Relaxed surfaces of Sm2RhSi (Amm2)

Miller indices refer to the conventional cell with roughly a = 4.1 Å, b = 4.2 Å, c = 10.6 Å. A slab's termination, or an adsorbate's site, needn't be the most stable one. Unless it was free, the lattice is the bulk crystal's, which may come from another functional.

A (001) slab (3 Rh, 3 Si and 6 Sm atoms), relaxed in r2SCAN with the first 4 atoms held:
12
Lattice="4.1049 0 0 0 4.2091 0 0 0 29.0724" pbc="T T F"
Sm 0 2.105 13.047
Si 2.052 0 13.844
Rh 0 0 15.311
Sm 2.052 2.105 16.025
Sm 0 0 7.791
Si 2.052 2.105 8.496
Rh 0 2.105 9.944
Sm 2.052 0 10.699
Sm 0 0 18.405
Si 2.052 2.105 19.209
Rh 0 2.105 20.579
Sm 2.052 0 21.351
